Relaxed point defects in Sn2GeO6 (P321)

Each is one defect in a periodic cell, named by the atoms that it adds and removes. Nearby atoms may have rearranged, and its site needn't be the most stable one. Unless it was free, the lattice is the bulk crystal's, which may come from another functional.

One O vacancy (Ge9O53Sn18, charge +2), loosely relaxed in r2SCAN+rVV10:
80
Lattice="8.596 0 -4.6003 -4.298 7.4444 -4.6003 4.298 7.4444 4.6003" pbc="T T T"
Sn 5.601 5.228 -6.882
Sn 1.737 7.445 -6.919
Sn 5.566 9.646 -6.925
O 1.395 5.705 -5.89
O 5.551 3.428 -5.78
O 7.267 5.742 -5.791
O 0.221 8.399 -5.838
O 7.11 10.559 -5.831
O 4.153 5.874 -5.644
O 5.716 8.106 -5.631
O 3.01 8.346 -5.641
Sn 7.01 2.507 -4.786
Sn 2.72 4.74 -4.608
Ge 4.289 7.434 -4.613
Sn -1.131 7.453 -4.622
Sn 7.431 7.453 -4.609
Sn 2.707 10.134 -4.586
Sn 7.091 12.153 -4.56
O 8.458 1.557 -3.627
O 5.747 6.693 -3.61
O -2.833 6.784 -3.552
O 4.177 8.998 -3.58
O 7.336 13.99 -3.567
O 3.023 6.541 -3.547
O 1.267 4.027 -3.37
O 0.178 6.534 -3.365
O 8.743 6.46 -3.366
O 5.555 11.457 -3.418
O 2.861 11.791 -3.422
O 5.749 1.79 -3.347
O 4.292 4.087 -3.348
O -1.343 9.1 -3.344
O 7.259 9.07 -3.316
O 1.374 9.184 -3.33
O 8.565 11.488 -3.3
Sn 10.289 7.45 -2.355
Sn 1.321 2.24 -2.296
Ge 4.324 2.513 -2.29
Ge 0 4.968 -2.321
Sn 1.722 7.445 -2.285
Sn 5.573 9.679 -2.298
Ge -0.02 9.927 -2.272
Ge 8.577 9.922 -2.263
Ge 4.306 12.415 -2.349
Sn 1.306 12.64 -2.316
Sn 5.453 5.319 -2.207
Ge 8.739 5.02 -2.147
O 8.423 3.378 -1.392
O 5.623 3.472 -1.292
O 1.373 5.699 -1.251
O 7.243 5.758 -1.344
O 4.235 10.844 -1.285
O 2.98 13.25 -1.291
O 2.876 3.132 -1.221
O -0.061 3.376 -1.242
O 10.056 5.75 -1.192
O 0.179 8.366 -1.206
O 8.801 8.356 -1.204
O 7.139 10.537 -1.206
O 1.251 10.862 -1.222
O 5.708 8.07 -1.06
O 11.652 8.224 -1.113
O 1.451 0.664 -1.043
O 4.075 5.913 -0.979
O 2.992 8.354 -1.006
O -0.081 13.271 -1.009
Sn 2.682 4.726 0.035
Ge 4.277 7.477 0.04
Sn 7.419 7.473 0.012
Sn 2.734 10.182 -0.01
Ge 0.056 14.831 -0.009
O 5.722 6.767 1.014
O 4.182 9.042 1.038
O 2.996 6.539 1.059
O 1.16 4.035 1.227
O 8.785 6.541 1.186
O 2.853 11.784 1.239
O 4.226 4.053 1.258
O 7.29 9.121 1.258
O 1.394 9.212 1.288

One O vacancy (Ge9O53Sn18, charge +1, atomic moments summing to 0.7 μB), loosely relaxed in r2SCAN+rVV10:
80
Lattice="8.596 0 -4.6003 -4.298 7.4444 -4.6003 4.298 7.4444 4.6003" pbc="T T T"
Sn 5.6 5.205 -6.894
Sn 1.723 7.438 -6.908
Sn 5.583 9.655 -6.908
O 4.157 10.831 -5.964
O 1.39 5.691 -5.89
O 5.544 3.416 -5.824
O 7.273 5.752 -5.818
O 0.195 8.369 -5.81
O 7.125 10.563 -5.827
O 4.157 5.873 -5.65
O 5.729 8.108 -5.623
O 3.003 8.336 -5.629
Sn 7.033 2.723 -4.598
Sn 2.73 4.729 -4.616
Ge -4.284 7.437 -4.597
Sn -1.16 7.44 -4.608
Ge 4.298 7.429 -4.615
Sn 7.444 7.443 -4.607
Sn 2.721 10.137 -4.59
Sn 7.073 12.169 -4.571
O 8.474 1.547 -3.559
O 3.026 6.536 -3.557
O 5.749 6.697 -3.609
O -2.859 6.768 -3.561
O 4.181 8.996 -3.581
O 7.316 13.989 -3.566
O 1.275 4.024 -3.393
O 0.18 6.53 -3.374
O 8.777 6.488 -3.372
O 5.548 11.454 -3.42
O 2.847 11.786 -3.413
O 5.687 1.732 -3.331
O 4.268 4.053 -3.349
O -1.335 9.094 -3.334
O 7.261 9.072 -3.329
O 1.386 9.189 -3.328
O 8.549 11.488 -3.327
Sn 1.303 2.239 -2.295
Ge 4.309 2.478 -2.279
Ge 0.01 4.959 -2.332
Sn 5.507 5.251 -2.258
Sn 1.725 7.443 -2.301
Sn 10.337 7.48 -2.299
Sn 5.581 9.676 -2.305
Ge -0.01 9.928 -2.273
Ge 8.587 9.919 -2.275
Ge 4.295 12.405 -2.347
Sn 1.291 12.653 -2.304
Ge 8.716 5.014 -2.208
O -0.032 3.392 -1.272
O 5.61 3.437 -1.272
O 1.391 5.704 -1.267
O 7.253 5.763 -1.335
O 4.229 10.832 -1.292
O 2.97 13.243 -1.286
O 2.873 3.12 -1.218
O 10.04 5.74 -1.218
O 8.778 8.348 -1.22
O 0.185 8.363 -1.215
O 7.138 10.534 -1.219
O 1.251 10.869 -1.218
O 5.715 8.078 -1.061
O 1.432 0.671 -1.033
O 4.127 5.891 -1.005
O 3 8.345 -1.024
O 11.611 8.358 -1.02
O -0.114 13.319 -1.026
Sn 2.703 4.734 0.014
Ge 4.287 7.463 0.017
Sn 7.424 7.463 0.006
Sn 2.732 10.167 -0.007
O 5.723 6.765 1.013
O 4.177 9.026 1.029
O 3.002 6.551 1.05
O 1.202 4.033 1.217
O 8.775 6.524 1.192
O 2.86 11.785 1.216
O 4.228 4.057 1.263
O 7.266 9.098 1.268
O 1.387 9.192 1.262

One Ge vacancy (Ge8O54Sn18, charge -4), loosely relaxed in r2SCAN+rVV10:
80
Lattice="8.596 0 -4.6003 -4.298 7.4444 -4.6003 4.298 7.4444 4.6003" pbc="T T T"
Sn 5.578 5.204 -6.931
Sn 1.717 7.433 -6.877
Sn 5.508 9.916 -6.917
O 7.259 5.838 -5.968
O 5.537 3.417 -5.865
O 1.41 5.683 -5.837
O 0.167 8.36 -5.801
O 7.178 10.573 -5.809
O 5.716 8.186 -5.652
O 4.249 10.769 -5.703
O 4.208 5.874 -5.62
O 2.975 8.295 -5.588
Ge 8.559 0.022 -4.601
Sn 7.016 2.681 -4.636
Sn 2.789 4.736 -4.576
Sn -1.2 7.49 -4.576
Ge 4.337 7.466 -4.603
Sn 7.413 7.471 -4.637
Sn 2.77 10.172 -4.601
Sn 6.996 12.202 -4.602
O 8.45 1.569 -3.571
O 7.072 4.282 -3.568
O 3.012 6.556 -3.585
O 8.773 6.627 -3.57
O -2.884 6.773 -3.583
O 5.732 6.788 -3.571
O 4.145 8.969 -3.487
O 7.356 13.992 -3.486
O 1.264 4.014 -3.433
O 0.189 6.531 -3.436
O 5.664 1.695 -3.334
O 4.256 4.068 -3.308
O -1.354 9.096 -3.31
O 7.234 9.136 -3.333
O 1.404 9.205 -3.345
O 5.57 11.474 -3.313
O 8.517 11.501 -3.345
O 2.853 11.771 -3.313
Ge -0.001 4.963 -2.361
Sn 1.297 2.23 -2.33
Ge 4.315 2.489 -2.289
Sn 5.833 5.16 -2.317
Sn 10.152 7.26 -2.318
Sn 1.719 7.454 -2.336
Sn 5.582 9.687 -2.274
Ge -0.016 9.935 -2.29
Ge 8.595 9.907 -2.289
Ge 4.297 12.407 -2.287
Sn 1.298 12.656 -2.277
O -0.089 3.369 -1.365
O 1.426 5.684 -1.369
O 2.868 3.086 -1.264
O 0.192 8.383 -1.268
O 5.568 3.386 -1.209
O 8.745 8.373 -1.209
O 7.158 10.563 -1.2
O 4.217 10.825 -1.236
O 1.271 10.853 -1.201
O 2.966 13.267 -1.237
O 10.038 5.744 -1.101
O 4.231 5.848 -1.053
O 7.2 5.824 -1.1
O 11.545 8.299 -1.052
O 1.405 0.705 -1.022
O 5.698 8.165 -0.987
O 2.983 8.308 -1.022
O -0.076 13.316 -0.988
Sn 2.764 4.737 -0.036
Ge 4.297 7.402 -0.002
Sn 7.424 7.405 0.001
Sn 2.706 10.106 0.025
O 1.355 3.986 1.037
O 3.014 6.532 1.03
O 4.172 9.006 1.016
O 5.695 6.816 1.112
O 2.844 11.788 1.167
O 4.296 4.055 1.265
O 8.768 6.532 1.287
O 7.27 9.071 1.258
O 1.396 9.17 1.293

One Ge vacancy (Ge8O54Sn18, charge -3, atomic moments summing to 0.8 μB), loosely relaxed in r2SCAN+rVV10:
80
Lattice="8.596 0 -4.6003 -4.298 7.4444 -4.6003 4.298 7.4444 4.6003" pbc="T T T"
Sn 5.581 5.205 -6.928
Sn 1.716 7.431 -6.881
Sn 5.515 9.886 -6.919
O 5.542 3.417 -5.852
O 7.255 5.825 -5.938
O 1.409 5.68 -5.848
O 0.171 8.363 -5.804
O 7.168 10.568 -5.81
O 5.706 8.186 -5.653
O 4.221 10.784 -5.741
O 4.201 5.873 -5.624
O 2.975 8.302 -5.596
Sn 7.013 2.67 -4.64
Sn 2.781 4.735 -4.578
Sn -1.193 7.484 -4.581
Ge 4.326 7.459 -4.605
Sn 7.404 7.482 -4.639
Sn 2.754 10.162 -4.594
Sn 7.011 12.194 -4.596
O 8.457 1.574 -3.58
O 3.008 6.554 -3.583
O -2.88 6.773 -3.581
O 5.732 6.776 -3.579
O 7.104 4.269 -3.523
O 8.748 6.61 -3.535
O 4.15 8.977 -3.505
O 7.351 13.992 -3.5
O 1.266 4.019 -3.42
O 0.184 6.531 -3.421
O 5.67 1.704 -3.332
O 4.264 4.071 -3.309
O -1.357 9.098 -3.311
O 7.236 9.131 -3.331
O 1.396 9.199 -3.341
O 5.563 11.467 -3.338
O 8.525 11.497 -3.341
O 2.852 11.781 -3.339
Sn 1.296 2.232 -2.325
Ge 4.314 2.491 -2.286
Ge -0.001 4.963 -2.349
Sn 5.8 5.173 -2.306
Sn 10.172 7.274 -2.311
Sn 1.717 7.451 -2.329
Sn 5.58 9.69 -2.276
Ge -0.016 9.934 -2.287
Ge 8.596 9.907 -2.284
Ge 4.298 12.407 -2.3
Sn 1.3 12.656 -2.282
O 2.867 3.091 -1.255
O -0.078 3.373 -1.337
O 1.417 5.69 -1.342
O 0.188 8.38 -1.257
O 5.57 3.395 -1.21
O 8.753 8.369 -1.207
O 7.158 10.561 -1.202
O 4.213 10.828 -1.247
O 1.268 10.854 -1.205
O 2.969 13.266 -1.248
O 10.043 5.719 -1.126
O 7.233 5.836 -1.139
O 4.231 5.855 -1.051
O 11.551 8.293 -1.052
O 1.41 0.7 -1.025
O 5.701 8.159 -0.996
O 2.986 8.315 -1.025
O -0.078 13.312 -0.994
Sn 2.771 4.738 -0.036
Ge 4.296 7.414 -0.002
Sn 7.424 7.419 0.005
Ge 12.869 7.459 -0.004
Sn 2.707 10.113 0.023
O 3.006 6.536 1.024
O 4.173 9.011 1.017
O 1.351 4.014 1.075
O 5.699 6.81 1.096
O 2.846 11.783 1.181
O 4.288 4.055 1.266
O 8.775 6.531 1.266
O 7.27 9.08 1.26
O 1.395 9.163 1.295

One Sn vacancy (Ge9O54Sn17, charge -4), loosely relaxed in r2SCAN+rVV10:
80
Lattice="8.596 0 -4.6003 -4.298 7.4444 -4.6003 4.298 7.4444 4.6003" pbc="T T T"
Sn 5.651 5.169 -6.92
Sn 1.732 7.448 -6.905
Sn 5.604 9.689 -6.86
O 1.397 5.708 -5.92
O 7.276 5.803 -5.88
O 0.175 8.344 -5.859
O 4.196 10.826 -5.864
O 5.553 3.408 -5.784
O 7.15 10.552 -5.8
O 4.212 5.863 -5.708
O 3.019 8.328 -5.656
O 5.698 8.102 -5.639
Sn 7.063 2.716 -4.61
Sn 2.731 4.816 -4.568
Ge -4.281 7.44 -4.602
Sn -1.129 7.423 -4.568
Ge 4.279 7.409 -4.567
Sn 7.46 7.472 -4.645
Sn 2.683 10.101 -4.563
Sn 7.047 12.162 -4.611
O 8.483 1.562 -3.56
O 3.119 6.486 -3.55
O -2.885 6.738 -3.586
O 5.783 6.774 -3.585
O 4.235 9.048 -3.63
O 7.293 13.991 -3.592
O 0.178 6.476 -3.49
O 1.29 4.017 -3.385
O 7.135 4.341 -3.393
O 1.347 9.227 -3.434
O 5.564 11.487 -3.396
O 2.856 11.809 -3.427
O 5.714 1.74 -3.343
O 4.257 4.012 -3.349
O 8.744 6.532 -3.341
O -1.359 9.063 -3.315
O 7.24 9.096 -3.274
O 8.536 11.487 -3.322
Sn 1.25 12.625 -2.354
Sn 1.294 2.265 -2.278
Ge 4.31 2.475 -2.273
Ge 8.569 4.951 -2.317
Ge 0.126 5.112 -2.325
Sn 5.543 5.23 -2.326
Sn 10.29 7.442 -2.301
Sn 5.553 9.698 -2.278
Ge 0.096 9.773 -2.285
Ge 4.28 12.434 -2.35
Ge 8.564 9.931 -2.234
O -0.074 3.388 -1.27
O 5.579 3.426 -1.257
O 9.976 5.694 -1.261
O 7.235 5.796 -1.27
O 4.243 10.896 -1.278
O 2.93 13.279 -1.342
O 2.877 3.082 -1.203
O 1.381 5.65 -1.172
O 8.762 8.359 -1.175
O 7.131 10.592 -1.186
O 1.262 10.885 -1.228
O 0.175 8.405 -1.122
O 1.437 0.689 -1.009
O 4.225 5.853 -0.966
O 5.735 8.134 -1.026
O 11.585 8.318 -1.013
O 3.066 8.431 -1.038
O -0.124 13.32 -1.035
Sn 2.695 4.763 -0.017
Sn 7.386 7.434 0.011
Ge 4.226 7.49 -0.043
Sn 2.717 10.113 -0.02
O 5.687 6.789 1.032
O 2.999 6.563 1.062
O 4.186 9.014 1.099
O 1.239 4.009 1.25
O 8.787 6.54 1.178
O 2.869 11.731 1.211
O 4.163 4.053 1.286
O 7.263 9.08 1.275
O 1.374 9.2 1.333

One Sn vacancy (Ge9O54Sn17, charge -3, atomic moments summing to 0.8 μB), loosely relaxed in r2SCAN+rVV10:
80
Lattice="8.596 0 -4.6003 -4.298 7.4444 -4.6003 4.298 7.4444 4.6003" pbc="T T T"
Sn 5.637 5.178 -6.918
Sn 1.73 7.446 -6.902
Sn 5.601 9.681 -6.867
O 1.391 5.707 -5.909
O 7.275 5.807 -5.881
O 4.209 10.827 -5.868
O 5.558 3.412 -5.792
O 0.178 8.352 -5.844
O 7.16 10.541 -5.803
O 4.207 5.868 -5.7
O 3.017 8.33 -5.65
O 5.699 8.104 -5.631
Sn 7.056 2.716 -4.606
Sn 2.736 4.809 -4.573
Ge -4.286 7.441 -4.602
Sn -1.142 7.431 -4.58
Ge 4.27 7.41 -4.561
Sn 7.445 7.463 -4.631
Sn 2.703 10.11 -4.57
Sn 7.048 12.163 -4.611
O 8.48 1.564 -3.563
O 3.083 6.496 -3.554
O -2.882 6.746 -3.585
O 5.768 6.77 -3.578
O 4.224 9.044 -3.617
O 7.293 13.991 -3.591
O 0.177 6.478 -3.475
O 1.29 4.029 -3.373
O 7.141 4.341 -3.391
O 8.755 6.527 -3.357
O 1.345 9.215 -3.43
O 5.566 11.485 -3.397
O 2.855 11.803 -3.419
O 5.71 1.74 -3.337
O 4.258 4.02 -3.343
O -1.348 9.062 -3.315
O 7.247 9.093 -3.285
O 8.539 11.486 -3.327
Sn 1.292 2.261 -2.281
Ge 4.309 2.478 -2.272
Ge 8.579 4.953 -2.321
Ge 0.096 5.08 -2.323
Sn 5.553 5.224 -2.317
Sn 10.294 7.444 -2.302
Sn 5.562 9.698 -2.283
Ge 0.08 9.803 -2.286
Ge 4.285 12.428 -2.347
Sn 1.258 12.632 -2.348
Ge 8.572 9.93 -2.238
O -0.072 3.396 -1.269
O 9.985 5.692 -1.267
O 7.245 5.798 -1.273
O 4.244 10.884 -1.276
O 2.937 13.272 -1.327
O 2.871 3.09 -1.203
O 5.58 3.422 -1.244
O 1.367 5.668 -1.174
O 8.765 8.358 -1.183
O 7.137 10.586 -1.19
O 1.268 10.874 -1.235
O 0.177 8.405 -1.131
O 1.433 0.688 -1.013
O 4.213 5.851 -0.975
O 5.73 8.131 -1.03
O 11.589 8.325 -1.018
O 3.035 8.41 -1.036
O -0.122 13.318 -1.035
Sn 2.709 4.756 -0.012
Sn 7.391 7.437 0.009
Ge 4.231 7.485 -0.046
Sn 2.724 10.114 -0.018
O 5.689 6.788 1.027
O 3 6.56 1.055
O 4.187 9.018 1.087
O 1.25 4.009 1.241
O 8.783 6.539 1.187
O 2.871 11.748 1.207
O 4.18 4.048 1.283
O 7.264 9.082 1.279
O 1.377 9.2 1.32

One interstitial O atom (Ge9O55Sn18, charge -2), loosely relaxed in r2SCAN+rVV10:
82
Lattice="8.596 0 -4.6003 -4.298 7.4444 -4.6003 4.298 7.4444 4.6003" pbc="T T T"
Ge 4.295 7.459 -9.131
O 3.654 8.524 -7.557
Sn 5.467 9.559 -7.079
Sn 5.578 5.197 -6.88
Sn 1.859 7.489 -6.94
O 1.446 5.704 -5.889
O 7.256 5.877 -5.926
O 4.226 10.772 -5.9
O 5.589 3.412 -5.769
O 0.192 8.343 -5.843
O 7.092 10.476 -5.839
O 4.165 5.881 -5.602
O 5.678 8.152 -5.585
O 2.787 8.228 -5.288
Sn 2.717 4.732 -4.562
Sn -1.161 7.42 -4.649
Sn 7.41 7.46 -4.6
Sn 2.741 10.146 -4.559
Sn 7.036 12.094 -4.637
Sn 7.128 2.643 -4.544
Ge 4.291 7.435 -4.536
O 7.263 13.811 -3.612
O 5.741 6.74 -3.549
O -2.871 6.802 -3.533
O 4.188 8.999 -3.491
O 5.58 1.744 -3.399
O 1.27 4.001 -3.354
O 7.168 4.316 -3.383
O 0.233 6.55 -3.429
O 3.074 6.48 -3.441
O 8.76 6.526 -3.378
O 5.563 11.42 -3.391
O 2.878 11.768 -3.36
O 4.225 4.047 -3.299
O -1.302 9.018 -3.301
O 7.288 9.083 -3.299
O 1.397 9.218 -3.253
O 8.55 11.456 -3.302
Ge -0.011 5.003 -2.4
Ge 4.263 2.45 -2.282
Ge 8.596 4.947 -2.301
Sn 5.588 5.178 -2.273
Sn 10.297 7.412 -2.279
Sn 1.738 7.452 -2.282
Sn 5.62 9.672 -2.261
Ge 4.356 12.409 -2.33
Ge -0.022 9.92 -2.237
Ge 8.63 9.921 -2.22
Sn 1.319 12.667 -2.241
Sn 1.215 2.187 -2.065
O -0.278 3.468 -1.473
O 1.378 5.696 -1.264
O 7.264 5.783 -1.254
O 3.039 13.169 -1.252
O 2.86 3.096 -1.168
O 5.57 3.385 -1.213
O 9.96 5.684 -1.241
O 8.764 8.336 -1.2
O 0.203 8.355 -1.171
O 7.172 10.542 -1.176
O 4.275 10.825 -1.245
O 1.259 10.855 -1.168
O 4.166 5.867 -1.011
O 5.737 8.099 -1.013
O 3.015 8.337 -0.987
O 11.572 8.279 -0.984
O -0.134 13.269 -1.008
Sn 2.742 4.74 0.024
Ge 4.318 7.442 0.032
Sn 2.765 10.163 0.038
O 0.634 1.987 0.078
Sn 7.436 7.451 0.06
O 5.739 6.659 0.956
O 3.009 6.55 1.054
O 4.203 8.998 1.075
O 2.807 11.883 1.111
O 8.809 6.536 1.232
O 1.305 4.083 1.278
O 4.249 4.054 1.306
O 7.175 9.094 1.322
O 1.429 9.182 1.321
O 5.778 7.739 3.327

One interstitial O atom (Ge9O55Sn18, charge -1, atomic moments summing to 0.9 μB), loosely relaxed in r2SCAN+rVV10:
82
Lattice="8.596 0 -4.6003 -4.298 7.4444 -4.6003 4.298 7.4444 4.6003" pbc="T T T"
Ge 4.286 7.415 -9.129
O 3.901 8.293 -7.419
Sn 5.578 5.206 -6.916
Sn 1.83 7.451 -6.93
Sn 5.529 9.605 -6.944
O 1.425 5.692 -5.887
O 7.261 5.824 -5.913
O 4.201 10.782 -5.9
O 5.548 3.438 -5.805
O 0.196 8.345 -5.847
O 7.119 10.473 -5.813
O 4.177 5.886 -5.621
O 5.728 8.133 -5.547
O 2.81 8.229 -5.335
Sn 7.027 2.744 -4.625
Sn 2.742 4.732 -4.592
Sn -1.158 7.438 -4.65
Sn 7.431 7.43 -4.59
Sn 2.729 10.14 -4.56
Sn 7.022 12.095 -4.638
Ge 4.304 7.43 -4.537
O 8.929 2.077 -4.205
O -2.83 6.724 -3.615
O 7.236 13.808 -3.622
O 3.074 6.474 -3.464
O 5.738 6.743 -3.536
O 4.178 9 -3.509
O 1.279 4.01 -3.402
O 7.155 4.354 -3.39
O 0.218 6.539 -3.429
O 8.779 6.53 -3.369
O 5.545 11.421 -3.396
O 2.86 11.776 -3.377
O 5.708 1.763 -3.332
O 4.244 4.032 -3.311
O -1.334 9.033 -3.311
O 7.276 9.069 -3.302
O 1.387 9.197 -3.279
O 8.546 11.458 -3.33
Ge -0.002 4.986 -2.399
Ge 4.298 2.457 -2.267
Ge 8.598 4.955 -2.314
Sn 5.585 5.186 -2.272
Sn 1.736 7.435 -2.298
Sn 10.321 7.417 -2.261
Sn 5.603 9.672 -2.269
Ge -0.018 9.902 -2.254
Ge 8.605 9.91 -2.26
Ge 4.329 12.409 -2.334
Sn 1.297 12.646 -2.272
Sn 1.271 2.219 -2.25
O -0.155 3.43 -1.425
O 1.383 5.685 -1.279
O 7.263 5.783 -1.254
O 4.247 10.829 -1.261
O 2.996 13.215 -1.279
O 2.84 3.08 -1.183
O 5.558 3.402 -1.193
O 9.951 5.688 -1.231
O 0.198 8.34 -1.189
O 8.782 8.355 -1.19
O 7.164 10.544 -1.2
O 1.249 10.851 -1.188
O 1.425 0.521 -1.143
O 4.174 5.858 -1
O 5.731 8.105 -1.01
O 3.011 8.326 -1.011
O -0.141 13.291 -1.036
O 11.563 8.298 -0.933
Sn 2.734 4.735 0.014
Ge 4.308 7.435 0.021
Sn 7.437 7.43 0.028
Sn 2.739 10.146 0.007
O 3.006 6.551 1.048
O 5.732 6.724 1.012
O 4.176 9 1.046
O 2.831 11.818 1.149
O 8.8 6.538 1.229
O 4.238 4.037 1.293
O 1.344 4.097 1.311
O 7.249 9.088 1.282
O 1.427 9.177 1.318

One interstitial Ge atom (Ge10O54Sn18, charge +4), relaxed in r2SCAN+rVV10:
82
Lattice="8.596 0 -4.6003 -4.298 7.4444 -4.6003 4.298 7.4444 4.6003" pbc="T T T"
Sn 5.596 9.644 -6.95
Sn 5.566 5.187 -6.882
Sn 1.763 7.434 -6.89
O 1.341 5.735 -5.858
O 7.259 5.794 -5.882
O 4.329 10.843 -5.906
O 5.563 3.416 -5.806
O 7.085 10.547 -5.766
O 4.119 5.895 -5.673
O 5.741 8.119 -5.654
O 0.083 8.458 -5.73
O 2.984 8.369 -5.602
Sn 7.081 2.741 -4.643
Sn 2.687 4.759 -4.642
Sn -1.251 7.2 -4.6
Ge 4.308 7.427 -4.626
Sn 7.413 7.398 -4.57
Ge -0.001 9.931 -4.56
Sn 2.99 10.206 -4.598
Sn 6.995 12.218 -4.57
O 8.468 1.564 -3.584
O 3.012 6.548 -3.581
O 5.711 6.741 -3.599
O 7.287 14.017 -3.601
O -2.924 6.772 -3.54
O 4.199 8.972 -3.538
O 5.734 1.704 -3.371
O 4.255 4.102 -3.367
O 0.208 6.539 -3.414
O 8.809 6.495 -3.407
O -1.203 9.069 -3.379
O 1.346 9.312 -3.382
O 5.519 11.458 -3.404
O 2.833 11.801 -3.409
O 1.324 4.021 -3.322
O 7.115 4.291 -3.322
O 7.274 9.07 -3.335
O 8.516 11.5 -3.339
Ge 4.303 2.474 -2.636
Sn 1.743 7.473 -2.356
Sn 1.258 12.667 -2.353
Sn 1.267 2.207 -2.289
Ge -0.006 4.971 -2.345
Ge 8.603 4.966 -2.342
Sn 5.571 5.247 -2.287
Sn 10.305 7.475 -2.28
Sn 5.621 9.672 -2.275
Ge 8.597 9.927 -2.286
Ge 4.297 12.402 -2.343
Ge -0.001 9.932 -1.884
O -0.001 3.42 -1.26
O 7.257 5.738 -1.26
O 9.981 5.708 -1.278
O 1.336 5.778 -1.309
O 4.251 10.838 -1.279
O 2.928 13.166 -1.308
O 0.215 8.311 -1.174
O 8.774 8.366 -1.205
O 7.158 10.554 -1.205
O 1.297 10.922 -1.171
O 2.97 3.152 -1.112
O 5.536 3.298 -1.118
O 5.729 8.062 -1.071
O 2.992 8.356 -1.054
O 11.645 8.375 -1.074
O -0.135 13.302 -1.056
O 1.461 0.676 -1.006
O 4.151 5.841 -0.999
Sn 2.552 4.932 0.001
Sn 7.43 7.391 -0.042
Ge 4.307 7.46 -0.026
Sn 2.787 10.167 0.031
O 5.719 6.777 1.016
O 4.202 9.019 1.001
O 3.026 6.591 1.061
O 4.158 3.948 1.234
O 1.259 3.997 1.194
O 7.21 9.08 1.228
O 2.865 11.828 1.194
O 8.755 6.584 1.278
O 1.405 9.21 1.264
Ge 4.282 7.446 4.571

One interstitial Ge atom (Ge10O54Sn18, charge +2), relaxed in r2SCAN+rVV10:
82
Lattice="8.596 0 -4.6003 -4.298 7.4444 -4.6003 4.298 7.4444 4.6003" pbc="T T T"
Sn 5.564 5.19 -6.882
Sn 1.76 7.441 -6.887
Sn 5.594 9.637 -6.949
O 1.34 5.732 -5.856
O 7.256 5.789 -5.876
O 4.333 10.842 -5.9
O 5.56 3.417 -5.813
O 7.081 10.548 -5.759
O 4.117 5.896 -5.679
O 0.089 8.449 -5.738
O 5.743 8.114 -5.649
O 2.995 8.369 -5.607
Sn 7.081 2.745 -4.645
Sn 2.682 4.757 -4.643
Sn -1.247 7.199 -4.595
Ge 4.309 7.424 -4.626
Sn 7.415 7.394 -4.568
Ge -0.002 9.93 -4.572
Sn 2.988 10.21 -4.592
Sn 6.992 12.217 -4.568
O 8.463 1.562 -3.586
O 3.018 6.547 -3.581
O 5.714 6.737 -3.598
O 7.284 14.018 -3.597
O -2.93 6.772 -3.535
O 4.201 8.967 -3.533
O 5.741 1.705 -3.393
O 4.25 4.109 -3.388
O 0.214 6.535 -3.403
O 8.814 6.495 -3.402
O -1.202 9.069 -3.378
O 1.353 9.313 -3.387
O 5.516 11.455 -3.401
O 2.836 11.811 -3.402
O 1.319 4.019 -3.322
O 7.118 4.296 -3.321
O 7.274 9.07 -3.336
O 8.515 11.5 -3.34
Ge 4.303 2.475 -2.655
Sn 1.75 7.477 -2.356
Sn 1.25 12.67 -2.353
Sn 1.273 2.207 -2.284
Ge -0.003 4.974 -2.339
Ge 8.603 4.963 -2.337
Sn 5.567 5.242 -2.283
Sn 10.308 7.475 -2.28
Sn 5.619 9.67 -2.275
Ge 8.597 9.927 -2.291
Ge 4.294 12.404 -2.339
Ge -0.004 9.93 -1.885
O -0.004 3.424 -1.255
O 7.26 5.739 -1.256
O 9.98 5.712 -1.274
O 1.338 5.783 -1.304
O 4.255 10.839 -1.273
O 2.922 13.16 -1.302
O 0.214 8.309 -1.165
O 8.777 8.367 -1.211
O 7.157 10.55 -1.212
O 1.299 10.922 -1.166
O 2.96 3.147 -1.124
O 5.54 3.306 -1.129
O 5.729 8.059 -1.078
O 2.997 8.361 -1.051
O 11.648 8.375 -1.083
O -0.142 13.302 -1.05
O 1.457 0.667 -1.008
O 4.144 5.848 -1.001
Sn 2.551 4.928 0.008
Sn 7.434 7.39 -0.044
Ge 4.308 7.462 -0.025
Sn 2.789 10.172 0.033
O 5.72 6.78 1.014
O 4.205 9.024 1.002
O 3.032 6.598 1.068
O 1.251 3.994 1.203
O 4.156 3.954 1.229
O 7.207 9.072 1.207
O 2.866 11.833 1.198
O 8.758 6.582 1.28
O 1.405 9.21 1.262
Ge 4.278 7.445 4.572
